Relaxed structures: In0.375Ga0.625As/In0.5Al0.5P on In0.25Ga0.75As(001)

Each layer is strained to the substrate's lattice, and an alloy is one quasirandom cell.

A superlattice of the two layers (Al12As24Ga15In21P24), relaxed in r2SCAN:
96
Lattice="8.1459 0 0 0 8.1459 0 0 0 34.306" pbc="T T T"
Ga 4.092 4.122 0.703
Ga 8.127 4.133 0.667
Ga 4.095 8.086 0.695
In 8.13 8.095 0.718
As 2.031 4.185 2.053
As 6.116 4.164 2.095
As 2.152 8.034 2.169
As 5.998 8.048 2.212
In 2.077 2.075 3.591
In 6.071 2.072 3.641
Ga 2.072 6.068 3.618
Ga 6.076 6.065 3.634
As 0.005 6.103 4.971
As 0.015 2.026 5.143
As 4.07 5.998 5.091
As 4.059 2.14 5.264
In 0.004 4.11 6.662
Ga 4.069 4.109 6.674
In 0.004 8.094 6.667
In 4.07 8.102 6.668
As 2.139 4.092 8.174
As 6.007 4.091 8.168
As 2.037 8.137 8.287
As 6.11 8.138 8.281
Ga 2.071 2.075 9.609
Ga 6.075 2.074 9.608
Ga 2.071 6.081 9.608
Ga 6.075 6.081 9.607
As 0.002 6.004 10.921
As 0.001 2.151 10.959
As 4.071 6.114 11.031
As 4.073 2.033 11.069
Ga 0.003 4.105 12.44
Ga 4.07 4.1 12.429
In 0.005 8.127 12.422
Ga 4.07 8.117 12.465
As 2.051 4.146 13.832
As 6.096 4.156 13.815
As 2.123 8.07 13.938
As 6.025 8.06 13.921
Ga 2.073 6.075 15.348
Ga 6.074 6.075 15.342
In 2.078 2.068 15.419
In 6.072 2.068 15.373
As 8.143 6.012 16.697
As 4.076 6.089 16.811
As 8.126 2.127 16.937
As 4.099 2.037 17.052
Al 4.088 4.127 18.308
Al 8.127 4.136 18.284
Al 4.09 8.079 18.304
In 8.123 8.073 18.311
P 2.031 4.111 19.531
P 6.111 4.202 19.613
P 2.15 8.119 19.649
P 5.99 8.026 19.731
In 2.074 2.077 21.068
In 6.074 2.075 21.065
In 2.073 6.076 21.131
Al 6.077 6.077 21.088
P 8.028 6.108 22.431
P 0 2.035 22.519
P 4.199 5.992 22.548
P 4.076 2.146 22.636
Al 4.107 4.099 23.98
In 8.104 4.101 23.981
In 4.11 8.115 23.979
In 8.103 8.115 23.979
P 2.144 4.186 25.318
P 5.992 4.071 25.438
P 2.034 8.04 25.432
P 6.107 0.003 25.551
Al 2.069 6.078 26.75
In 2.074 2.073 26.762
Al 6.076 2.068 26.77
Al 6.076 6.079 26.761
P 8.145 5.989 27.984
P 8.036 2.15 28.093
P 4.074 6.113 28.101
P 4.189 2.031 28.21
Al 4.102 4.101 29.424
Al 8.11 4.102 29.433
In 8.106 8.112 29.416
Al 4.107 8.117 29.457
P 2.044 4.063 30.638
P 2.128 0.015 30.752
P 6.092 4.183 30.764
P 6.013 8.043 30.88
In 2.073 2.077 32.229
In 6.078 2.075 32.231
In 2.07 6.075 32.181
Al 6.079 6.076 32.214
P 8.055 6.021 33.536
P 4.166 6.09 33.64
P 0.002 2.133 33.696
P 4.076 2.043 33.799
